Relaxed point defects in CdAl4SeP4 (Cm)

Each is one defect in a periodic cell, named by the atoms that it adds and removes. Nearby atoms may have rearranged, and its site needn't be the most stable one. Unless it was free, the lattice is the bulk crystal's, which may come from another functional.

Cd in place of one Al atom (Al19Cd6P20Se5, charge -1), relaxed in r2SCAN+rVV10:
50
Lattice="-4.7379 0 8.4722 -6.5458 9.7564 -0.0208 -6.5458 -9.7564 -0.0208" pbc="T T T"
Se -5.848 -3.909 1.488
Se -12.421 -1.94 1.481
Se -6.024 0.001 1.454
Se -12.421 1.944 1.481
Se -5.848 3.912 1.487
Al -9.965 -5.819 1.718
Al -10 -1.935 1.706
Cd -3.362 0.002 1.733
Al -10 1.938 1.706
Al -9.966 5.822 1.717
P -9.422 -3.867 2.933
P -9.465 0.002 2.948
P -9.422 3.87 2.933
P -9.388 -7.662 3.009
P -9.388 7.665 3.009
Al -7.124 -3.902 3.544
Al -7.162 0.001 3.535
Al -7.123 3.905 3.544
Al -13.68 -1.979 3.566
Al -13.68 1.982 3.566
P -13.027 -3.921 4.743
P -6.487 -1.959 4.707
P -13.051 0.002 4.727
P -6.488 1.961 4.707
P -13.027 3.924 4.743
Al -10.65 -7.773 4.986
Al -10.653 -3.902 4.995
Al -10.681 0.001 4.996
Al -10.653 3.905 4.995
Al -10.65 7.776 4.986
P -10.052 -1.95 6.146
P -3.486 0.002 6.123
P -10.052 1.953 6.145
P -10.055 -5.836 6.178
P -10.054 5.839 6.177
Al -7.769 -1.946 6.724
Al -14.337 0.001 6.742
Al -7.77 1.948 6.723
Al -7.791 -5.842 6.779
Al -7.79 5.845 6.78
P -7.266 0.001 7.864
P -7.338 -3.89 8.021
P -13.898 -1.954 7.998
P -13.898 1.957 7.997
P -7.338 3.892 8.021
Cd -4.814 0.001 8.241
Cd -11.393 -5.852 8.286
Cd -11.396 -1.951 8.265
Cd -11.396 1.953 8.265
Cd -11.392 5.855 8.285

Al in place of one Se atom (Al21Cd5P20Se4, charge +1), relaxed in r2SCAN+rVV10:
50
Lattice="-4.7379 0 8.4722 -6.5458 9.7564 -0.0208 -6.5458 -9.7564 -0.0208" pbc="T T T"
Se -5.853 -4.045 1.513
Se -12.354 -1.591 1.493
Se -5.874 -0.045 1.515
Se -5.901 4.031 1.498
Al -10.036 -5.819 1.715
Al -9.886 -1.926 1.746
Al -9.881 1.847 1.697
Al -9.964 5.799 1.716
Al -3.475 -0.021 1.767
Al -12.271 1.074 1.814
P -9.425 3.855 2.932
P -9.406 7.776 2.922
P -9.436 -3.908 2.967
P -9.28 -0.046 3.01
P -3.067 1.972 2.964
Al -7.37 -7.77 3.533
Al -7.133 -3.91 3.582
Al -13.673 -1.942 3.567
Al -7.038 -0.039 3.639
Al -7.151 3.895 3.585
P -13.029 -3.906 4.728
P -13.015 0.038 4.678
P -13.069 3.873 4.693
P -6.431 -1.993 4.799
P -6.495 1.952 4.798
Al -10.689 -7.778 5.03
Al -10.662 -3.93 5.033
Al -10.617 -0.007 4.989
Al -10.679 3.881 4.963
Al -10.599 7.756 4.99
P -16.474 0.004 6.059
P -10.071 1.956 6.138
P -10.032 -5.884 6.236
P -10.071 -1.97 6.161
P -10.009 5.819 6.158
Al -7.82 -1.99 6.764
Al -14.225 0.027 6.789
Al -7.84 1.974 6.768
Al -14.288 3.878 6.767
Al -7.746 5.842 6.791
Cd -5.058 -0.03 7.865
P -7.316 -3.902 8.033
P -13.839 -1.964 8.016
P -7.474 -0.001 8.019
P -13.749 1.959 8.005
P -7.323 3.877 8.06
Cd -11.377 5.949 8.242
Cd -11.341 -2.039 8.319
Cd -11.274 1.984 8.322
Cd -11.389 -6.015 8.35

Al in place of one Se atom (Al21Cd5P20Se4, charge +3), loosely relaxed in r2SCAN+rVV10:
50
Lattice="-4.7379 0 8.4722 -6.5458 9.7564 -0.0208 -6.5458 -9.7564 -0.0208" pbc="T T T"
Cd -6.767 -6.181 0.148
Cd -6.768 -9.413 0.161
Se -5.902 -4.037 1.486
Se -12.448 -1.811 1.462
Se -5.924 -0.07 1.513
Se -5.923 3.98 1.517
Al -10.051 -5.812 1.719
Al -10.032 -1.958 1.73
Al -3.507 -0.038 1.738
Al -10.031 5.868 1.73
Al -9.696 1.954 1.762
P -2.941 1.952 2.915
P -9.483 -3.906 2.994
P -9.456 -0.019 2.954
P -9.458 3.927 2.954
P -9.48 7.816 2.994
Al -7.173 -3.867 3.547
Al -13.716 -1.982 3.525
Al -7.15 -0.001 3.599
Al -7.153 3.909 3.601
Al -13.903 1.953 3.793
P -13.042 -0.014 4.679
P -13.039 3.921 4.677
P -13.063 -3.901 4.753
P -6.518 -1.947 4.774
P -6.538 1.954 4.776
Al -4.175 1.954 4.947
Al -10.707 -3.859 5.044
Al -10.671 -0.005 5.015
Al -10.668 3.912 5.018
Al -10.708 7.771 5.043
P -10.066 1.952 6.134
P -10.049 -1.938 6.188
P -10.05 5.849 6.186
P -10.062 -9.694 6.25
P -10.061 -5.909 6.25
Al -7.717 -5.739 6.735
Al -14.265 -0.11 6.716
Al -7.782 -1.941 6.8
Al -7.815 1.955 6.809
Al -7.784 5.849 6.798
Al -9.608 -7.804 7.704
P -13.875 -1.98 8.046
P -13.808 1.954 7.959
P -7.328 -3.87 8.067
P -7.358 0.013 8.059
P -7.358 3.897 8.059
Cd -11.384 -2.054 8.289
Cd -11.384 5.962 8.288
Cd -11.132 1.956 8.36

Al in place of one Se atom (Al21Cd5P20Se4, charge +5), loosely relaxed in r2SCAN+rVV10:
50
Lattice="-4.7379 0 8.4722 -6.5458 9.7564 -0.0208 -6.5458 -9.7564 -0.0208" pbc="T T T"
Se -5.879 -4.045 1.544
Se -12.424 -1.803 1.524
Se -5.918 -0.062 1.553
Se -5.918 3.97 1.554
Al -10.043 -5.803 1.736
Al -10.013 -1.957 1.756
Al -3.498 -0.045 1.755
Al -10.014 5.865 1.755
Al -9.524 1.954 1.896
P -9.448 -7.803 2.867
P -9.474 -3.908 2.999
P -9.448 -0.041 3.01
P -9.448 3.949 3.01
P -9.474 7.818 2.997
Al -7.189 -3.88 3.584
Al -13.735 -1.968 3.563
Al -7.151 -0.025 3.628
Al -7.152 3.933 3.629
Al -13.938 1.954 3.914
P -13.039 -0.019 4.726
P -13.039 3.927 4.725
P -13.08 -3.888 4.779
P -6.535 -1.959 4.801
P -6.557 1.954 4.774
Al -4.224 1.955 4.838
Al -10.742 -3.78 4.987
Al -4.198 -2.068 5.005
Al -10.674 -0.004 5.062
Al -10.674 3.914 5.062
P -9.995 -9.695 6.155
P -9.995 -5.91 6.156
P -10.088 -1.947 6.225
P -10.096 1.955 6.167
P -10.087 5.858 6.225
Al -7.831 -1.955 6.801
Al -14.178 -0.148 6.783
Al -7.831 1.956 6.797
Al -14.178 4.057 6.782
Al -7.83 5.865 6.8
Al -9.548 -7.802 7.406
P -7.435 0.015 8.044
P -13.878 1.954 8.044
P -7.435 3.896 8.046
P -7.316 -3.837 8.11
P -13.862 -2.011 8.09
Cd -11.565 -5.647 8.202
Cd -5.019 -0.201 8.223
Cd -11.368 -2.028 8.359
Cd -11.099 1.955 8.405
Cd -11.367 5.937 8.36

Al in place of one Se atom (Al21Cd5P20Se4, charge -1), relaxed in r2SCAN+rVV10:
50
Lattice="-4.7379 0 8.4722 -6.5458 9.7564 -0.0208 -6.5458 -9.7564 -0.0208" pbc="T T T"
Se -12.419 -1.616 1.434
Se -5.874 -4.231 1.455
Se -5.874 -0.082 1.462
Se -5.874 3.991 1.463
Al -9.994 -5.842 1.671
Al -9.99 -1.912 1.719
Al -3.448 -0.008 1.69
Al -12.331 1.955 1.66
Al -9.88 1.955 1.726
Al -9.99 5.822 1.719
P -9.446 -3.891 2.913
P -2.963 1.952 2.92
P -9.445 7.8 2.914
P -9.356 -0.019 2.973
P -9.358 3.929 2.974
Al -7.142 -3.943 3.54
Al -13.686 -1.906 3.519
Al -7.091 -0.022 3.574
Al -13.783 1.954 3.624
Al -7.092 3.93 3.575
P -13.023 -3.862 4.703
P -6.478 -1.987 4.723
P -6.482 1.954 4.746
P -13.082 -0.019 4.789
P -13.082 3.927 4.788
Al -10.649 -3.898 4.981
Al -10.69 -0.007 4.967
Al -4.097 1.954 4.973
Al -10.689 3.915 4.969
Al -10.65 7.808 4.98
P -10.011 -5.848 6.102
P -3.466 0 6.124
P -10.071 1.953 6.092
P -10.058 5.869 6.15
P -10.058 -1.959 6.15
Al -7.792 -1.971 6.746
Al -7.84 1.957 6.733
Al -7.792 5.88 6.746
Al -7.764 -5.85 6.826
Al -14.31 0.003 6.807
P -13.86 -1.968 8.032
P -7.375 -0.005 7.969
P -13.769 1.955 8.014
P -7.374 3.917 7.972
Cd -11.449 -6.333 8.105
P -7.313 -3.88 8.053
Cd -4.904 0.483 8.126
Cd -11.357 -2.151 8.302
Cd -11.291 1.955 8.267
Cd -11.356 6.059 8.303

Al in place of one Se atom (Al21Cd5P20Se4, charge -3), relaxed in r2SCAN+rVV10:
50
Lattice="-4.7379 0 8.4722 -6.5458 9.7564 -0.0208 -6.5458 -9.7564 -0.0208" pbc="T T T"
Se -5.867 -3.849 1.548
Se -12.412 -2.05 1.524
Se -5.836 -0.021 1.511
Al -12.403 1.927 1.512
Se -5.835 3.876 1.51
Al -9.941 -5.888 1.702
Al -10.001 -1.959 1.743
Al -3.395 -0.014 1.725
Al -10.013 1.927 1.677
Al -10.002 5.812 1.744
P -9.415 -3.917 2.934
P -9.359 -0.03 2.947
P -9.415 7.77 2.933
P -9.476 -7.828 2.965
P -9.362 3.884 2.95
Al -7.123 -3.929 3.592
Al -13.668 -1.974 3.569
Al -7.108 -0.049 3.6
Al -13.693 1.925 3.551
Al -7.109 3.904 3.598
P -13.028 -3.915 4.769
P -6.482 -1.988 4.79
P -13.065 -0.048 4.791
P -6.491 1.929 4.766
P -13.07 3.898 4.791
Al -10.671 -0.018 4.946
Al -10.676 3.872 4.948
Al -10.647 -3.926 4.984
Al -4.114 1.926 5.012
Al -10.647 7.779 4.983
P -10.049 -5.859 6.113
P -10.058 -1.967 6.143
P -3.501 -0.045 6.133
P -10.017 1.927 6.101
P -10.058 5.822 6.143
Al -7.803 -5.884 6.808
Al -7.802 -1.97 6.797
Al -14.346 -0.017 6.785
Al -7.775 1.925 6.79
Al -7.802 5.825 6.797
P -13.908 -1.975 8.037
P -7.321 -0.044 8.012
P -13.785 1.927 7.998
P -7.322 3.896 8.009
P -7.36 -3.926 8.06
Cd -11.312 1.928 8.233
Cd -11.297 -9.524 8.312
Cd -11.299 -6.13 8.316
Cd -11.398 -1.987 8.277
Cd -11.396 5.84 8.279

Al in place of one Se atom (Al21Cd5P20Se4, charge +2, atomic moments summing to 0.4 μB), loosely relaxed in r2SCAN+rVV10:
50
Lattice="-4.7379 0 8.4722 -6.5458 9.7564 -0.0208 -6.5458 -9.7564 -0.0208" pbc="T T T"
Cd -6.787 -9.372 0.135
Cd -6.788 -6.22 0.12
Se -5.902 -4.075 1.49
Se -12.448 -1.771 1.469
Se -5.905 -0.048 1.521
Se -5.904 3.957 1.523
Al -10.023 -5.839 1.715
Al -10.026 -1.943 1.746
Al -3.478 -0.01 1.735
Al -10.025 5.851 1.746
Al -10.181 1.954 1.904
P -9.329 -7.803 2.861
P -9.472 -3.909 2.979
P -9.467 -0.016 2.986
P -9.467 3.924 2.987
P -9.472 7.817 2.979
Al -13.551 1.953 3.533
Al -7.162 -3.895 3.571
Al -13.707 -1.952 3.55
Al -7.165 0.016 3.59
Al -7.164 3.892 3.591
P -13.068 -3.902 4.738
P -13.025 -0.015 4.734
P -13.025 3.922 4.731
P -6.523 -1.945 4.76
P -6.492 1.953 4.764
Al -4.095 1.954 4.869
Al -10.707 -3.865 5.02
Al -4.162 -1.982 5.041
Al -10.664 -0.041 5.046
Al -10.664 3.95 5.047
P -10.051 -9.707 6.2
P -10.047 -5.896 6.198
P -10.048 -1.977 6.217
P -10.084 1.954 6.151
P -10.047 5.886 6.217
Al -14.267 -0.071 6.746
Al -7.718 -5.778 6.766
Al -7.774 -1.967 6.798
Al -7.817 1.953 6.787
Al -7.775 5.876 6.796
Al -9.658 -7.802 7.59
P -7.369 0.004 8.038
P -7.373 3.904 8.035
P -7.316 -3.887 8.079
P -13.863 -1.961 8.058
P -13.934 1.953 8.103
Cd -11.374 -2.065 8.328
Cd -11.372 5.973 8.328
Cd -11.242 1.955 8.351

Al in place of one Se atom (Al21Cd5P20Se4, charge +4, atomic moments summing to 0.4 μB), loosely relaxed in r2SCAN+rVV10:
50
Lattice="-4.7379 0 8.4722 -6.5458 9.7564 -0.0208 -6.5458 -9.7564 -0.0208" pbc="T T T"
Se -5.884 -4.022 1.528
Se -12.429 -1.826 1.507
Se -5.918 -0.058 1.539
Se -5.918 3.968 1.541
Al -10.045 -5.805 1.731
Al -10.014 -1.96 1.743
Al -10.015 5.87 1.742
Al -3.499 -0.042 1.752
Al -9.589 1.954 1.821
P -9.461 -7.802 2.88
P -9.478 -3.906 2.999
P -9.452 -0.03 2.98
P -9.452 3.938 2.98
P -9.477 7.816 2.998
Al -7.184 -3.875 3.575
Al -13.73 -1.973 3.553
Al -7.15 -0.012 3.617
Al -7.151 3.921 3.618
Al -13.931 1.954 3.886
P -13.035 -0.017 4.709
P -13.035 3.924 4.708
P -13.07 -3.895 4.768
P -6.524 -1.953 4.788
P -6.541 1.954 4.778
Al -4.193 1.955 4.894
Al -10.723 -3.831 5.021
Al -4.177 -2.018 5.041
Al -10.667 -0.004 5.04
Al -10.667 3.912 5.04
P -10.006 -9.691 6.183
P -10.007 -5.914 6.184
P -10.073 -1.946 6.205
P -10.085 1.954 6.154
P -10.072 5.855 6.204
Al -7.672 -5.724 6.777
Al -7.812 -1.95 6.796
Al -14.218 -0.123 6.756
Al -7.827 1.954 6.797
Al -7.812 5.86 6.796
Al -9.645 -7.803 7.645
P -7.415 0.014 8.048
P -13.849 1.954 7.995
P -7.415 3.895 8.048
P -7.321 -3.852 8.087
P -13.866 -1.995 8.067
Cd -11.531 -5.825 8.328
Cd -11.374 -2.03 8.328
Cd -4.984 -0.023 8.349
Cd -11.373 5.937 8.327
Cd -11.139 1.955 8.379

Al in place of one Se atom (Al21Cd5P20Se4, charge -2, atomic moments summing to 0.4 μB), relaxed in r2SCAN+rVV10:
50
Lattice="-4.7379 0 8.4722 -6.5458 9.7564 -0.0208 -6.5458 -9.7564 -0.0208" pbc="T T T"
Se -5.863 -4.033 1.497
Se -12.409 -1.869 1.474
Se -5.85 -0.06 1.502
Se -5.85 3.913 1.502
Al -12.366 1.929 1.599
Al -9.962 -5.88 1.702
Al -9.991 -1.96 1.741
Al -3.416 -0.022 1.721
Al -9.943 1.927 1.71
Al -9.99 5.815 1.742
P -9.488 -7.829 2.946
P -9.421 -3.921 2.94
P -9.421 7.777 2.938
P -9.355 -0.041 2.966
P -9.357 3.895 2.966
Al -13.664 -1.954 3.548
Al -7.119 -3.947 3.57
Al -7.099 -0.047 3.598
Al -13.733 1.927 3.599
Al -7.1 3.9 3.597
P -13.022 -3.904 4.744
P -6.475 -2 4.766
P -13.071 -0.047 4.802
P -6.484 1.927 4.769
P -13.07 3.901 4.801
Al -10.644 -3.929 4.998
Al -10.679 -0.027 4.962
Al -4.102 1.927 5.007
Al -10.679 3.882 4.964
Al -10.643 7.784 4.997
P -10.031 -5.869 6.131
P -10.046 1.926 6.101
P -10.052 -1.976 6.153
P -3.484 -0.034 6.152
P -10.053 5.831 6.153
Al -7.78 -5.879 6.827
Al -7.792 -1.986 6.78
Al -14.325 -0.023 6.807
Al -7.812 1.927 6.768
Al -7.792 5.839 6.78
P -13.875 -1.988 8.044
P -7.354 -0.036 8
P -13.771 1.927 8.013
P -7.355 3.889 8.001
P -7.33 -3.915 8.066
Cd -11.391 -9.387 8.227
Cd -11.392 -6.269 8.227
Cd -11.366 -2.07 8.302
Cd -11.297 1.927 8.26
Cd -11.367 5.922 8.302

Al in place of one Cd atom (Al21Cd4P20Se5, charge +1), relaxed in r2SCAN+rVV10:
50
Lattice="-4.7379 0 8.4722 -6.5458 9.7564 -0.0208 -6.5458 -9.7564 -0.0208" pbc="T T T"
Se -12.461 -1.862 1.362
Se -12.46 1.865 1.36
Se -5.868 -3.919 1.486
Se -5.831 0.002 1.464
Se -5.866 3.92 1.488
Al -9.994 -5.856 1.716
Al -9.974 -1.936 1.675
Al -3.414 0.002 1.737
Al -9.974 1.938 1.674
Al -9.997 5.857 1.717
P -9.444 -3.887 2.914
P -9.434 0.001 2.919
P -9.445 3.889 2.914
P -9.45 -7.816 2.968
P -9.449 7.819 2.965
Al -7.143 -3.907 3.546
Al -13.703 -1.934 3.529
Al -7.126 0.001 3.534
Al -13.703 1.937 3.527
Al -7.144 3.908 3.546
P -13.036 -3.885 4.696
P -6.505 -1.951 4.73
P -13.062 0.002 4.723
P -6.505 1.953 4.73
P -13.038 3.887 4.698
Al -10.65 -3.876 4.981
Al -4.144 -1.953 5.048
Al -10.66 0.002 4.992
Al -10.651 3.88 4.981
Al -4.144 1.954 5.051
P -10.041 -5.837 6.127
P -10.041 5.84 6.128
P -10.015 -1.93 6.158
P -10.015 1.934 6.158
P -3.596 0 6.338
Al -7.782 -5.848 6.756
Al -7.743 -1.948 6.774
Al -14.341 0.001 6.768
Al -7.743 1.95 6.775
Al -7.782 5.852 6.754
P -7.336 -3.9 8.031
P -13.863 -1.956 7.984
P -13.862 1.958 7.983
P -7.336 3.904 8.028
P -7.122 0 8.061
Cd -11.39 -5.809 8.224
Cd -11.39 5.811 8.227
Cd -11.368 -1.96 8.262
Cd -11.367 1.962 8.262
Al -4.775 0.001 8.401

Se in place of one P atom (Al40Cd10P39Se11, charge +1), relaxed in r2SCAN+rVV10:
100
Lattice="1.8078 9.7564 8.4929 -1.8078 9.7564 -8.4929 -13.0915 0 -0.0415" pbc="T T T"
Se -7.669 9.76 -6.999
Al -11.784 7.806 -6.791
Al -5.251 9.756 -6.773
Al -11.79 11.706 -6.79
P -11.23 9.756 -5.565
P -4.694 7.808 -5.541
P -4.691 11.706 -5.546
Al -8.944 5.855 -4.923
Al -2.401 7.791 -4.921
Al -8.939 9.754 -4.934
Al -2.404 11.708 -4.924
Al -8.939 13.662 -4.934
P -8.295 11.708 -3.754
P -1.748 5.857 -3.72
P -8.297 7.807 -3.746
P -1.75 9.755 -3.74
P -1.749 13.663 -3.741
Al -12.456 5.85 -3.503
Al -5.921 7.8 -3.484
Al -12.455 9.741 -3.515
Al -5.918 11.707 -3.499
Al -12.455 13.674 -3.516
P -11.843 11.708 -2.377
P -11.845 3.902 -2.346
P -5.301 5.858 -2.32
P -11.843 7.805 -2.35
P -5.316 9.763 -2.315
P -5.316 13.651 -2.315
P -11.842 15.611 -2.349
Al -3.063 9.645 -1.769
Al -3.061 13.766 -1.77
Al -3.042 1.949 -1.693
Al -9.587 3.9 -1.718
Al -3.041 5.841 -1.701
Al -9.583 7.799 -1.721
Al -9.574 11.706 -1.731
Al -9.582 15.612 -1.721
P -9.133 1.948 -0.467
P -9.131 5.851 -0.469
P -9.141 9.755 -0.47
P -9.141 13.655 -0.47
P -9.131 17.559 -0.469
P -2.582 3.899 -0.445
P -2.57 7.791 -0.434
Se -2.55 11.705 -0.431
P -2.57 15.619 -0.433
Cd -6.637 1.953 -0.209
Cd -0.085 3.898 -0.191
Cd -6.638 5.844 -0.207
Cd -0.069 7.778 -0.193
Cd -6.65 9.73 -0.195
Cd -12.938 11.711 -0.163
Cd -6.65 13.689 -0.195
Cd -0.069 15.643 -0.193
Cd -6.639 17.575 -0.207
Se -12.406 1.952 1.477
Se -5.861 3.9 1.494
Se -12.402 5.845 1.478
Se -5.865 7.796 1.5
Se -12.408 9.717 1.497
Se -5.86 11.708 1.484
Se -12.407 13.7 1.498
Se -5.864 15.62 1.5
Se -12.402 17.573 1.479
Al -3.443 3.9 1.72
Al -9.976 5.851 1.702
Al -3.452 7.792 1.73
Al -9.966 9.751 1.711
Al -9.966 13.662 1.711
Al -3.452 15.62 1.73
Al -3.487 11.706 1.85
P -9.422 3.901 2.927
P -9.426 7.799 2.932
P -9.422 11.706 2.931
P -9.425 15.613 2.931
P -2.886 5.847 2.951
P -2.876 9.736 2.963
P -2.876 13.675 2.963
Al -0.594 5.869 3.571
Al -7.137 7.804 3.57
Al -0.586 9.759 3.611
Al -7.133 11.708 3.573
Al -0.586 13.657 3.611
P -6.489 5.853 4.747
P -6.492 9.756 4.748
P -6.491 13.661 4.748
P 0.06 7.803 4.773
P 0.06 11.708 4.778
Al -4.112 5.857 5.009
Al -10.648 7.808 4.99
Al -4.117 9.754 5.028
Al -10.646 11.708 4.993
Al -4.116 13.66 5.027
P -10.037 9.757 6.147
P -3.493 7.801 6.173
P -3.491 11.708 6.17
Al -1.233 7.813 6.791
Al -7.779 9.755 6.775
P -0.774 9.754 8.048
Cd 1.723 9.765 8.303

P in place of one Se atom (Al40Cd10P41Se9, charge -1), relaxed in r2SCAN+rVV10:
100
Lattice="1.8078 9.7564 8.4929 -1.8078 9.7564 -8.4929 -13.0915 0 -0.0415" pbc="T T T"
Se -7.662 9.757 -6.987
Al -11.799 7.809 -6.773
Al -5.229 9.766 -6.771
Al -11.91 11.705 -6.801
P -11.235 9.764 -5.566
P -4.686 7.807 -5.534
P -4.683 11.707 -5.533
Al -2.343 11.709 -5.002
Al -8.946 5.851 -4.915
Al -2.385 7.812 -4.905
Al -8.955 9.757 -4.929
Al -8.956 13.66 -4.929
P -1.756 5.86 -3.715
P -8.301 7.807 -3.737
P -1.761 9.766 -3.725
P -8.304 11.709 -3.742
P -1.762 13.653 -3.724
Al -12.466 5.843 -3.483
Al -5.916 7.807 -3.478
Al -12.473 9.755 -3.52
Al -5.917 11.708 -3.493
Al -12.473 13.66 -3.52
P -11.856 11.708 -2.35
P -11.873 3.905 -2.31
P -5.297 5.858 -2.315
P -11.854 7.81 -2.345
P -5.308 9.761 -2.316
P -5.308 13.656 -2.316
P -11.854 15.606 -2.345
Al -3.029 1.95 -1.673
Al -9.609 3.889 -1.705
Al -3.032 5.842 -1.684
Al -9.597 7.8 -1.713
Al -3.039 9.755 -1.707
Al -9.598 11.706 -1.72
Al -3.04 13.658 -1.706
Al -9.596 15.612 -1.713
Al -3.031 17.571 -1.684
P -9.129 1.949 -0.452
P -9.137 5.851 -0.458
P -9.139 9.755 -0.457
P -9.139 13.655 -0.458
P -9.136 17.56 -0.458
P -2.55 3.906 -0.439
P -2.59 7.807 -0.441
P -2.593 11.706 -0.442
P -2.59 15.605 -0.441
Cd -6.642 1.954 -0.197
Cd -6.641 5.847 -0.199
Cd -0.09 7.797 -0.182
Cd -6.639 9.756 -0.197
Cd -0.092 11.71 -0.19
Cd -6.64 13.664 -0.198
Cd -0.089 15.624 -0.183
Cd -6.64 17.573 -0.199
Cd -0.029 0.158 -0.06
Cd -0.03 3.749 -0.06
P -12.403 1.953 1.493
Se -5.855 3.904 1.505
Se -12.408 5.879 1.483
Se -5.862 7.804 1.508
Se -12.411 9.764 1.484
Se -5.863 11.709 1.507
Se -12.411 13.654 1.484
Se -5.862 15.613 1.509
Se -12.406 17.538 1.483
Al -3.422 3.892 1.722
Al -9.993 5.846 1.72
Al -3.433 7.8 1.733
Al -9.986 9.755 1.72
Al -3.435 11.707 1.733
Al -9.986 13.658 1.719
Al -3.433 15.613 1.733
P -9.429 3.891 2.927
P -9.429 7.804 2.943
P -9.428 11.707 2.945
P -9.429 15.608 2.944
P -2.878 5.85 2.959
P -2.881 9.755 2.963
P -2.881 13.658 2.963
Al -0.578 5.849 3.588
Al -7.139 7.808 3.577
Al -0.586 9.756 3.6
Al -7.136 11.708 3.579
Al -0.585 13.661 3.6
P -6.494 5.854 4.755
P 0.052 7.802 4.778
P -6.493 9.758 4.763
P 0.054 11.709 4.778
P -6.493 13.659 4.763
Al -4.109 5.853 5.015
Al -10.658 7.816 5.009
Al -4.108 9.758 5.026
Al -10.651 11.708 5.017
Al -4.108 13.658 5.026
P -3.49 7.802 6.179
P -10.065 9.754 6.182
P -3.484 11.708 6.183
Al -7.8 9.766 6.787
P -0.741 9.75 8.054
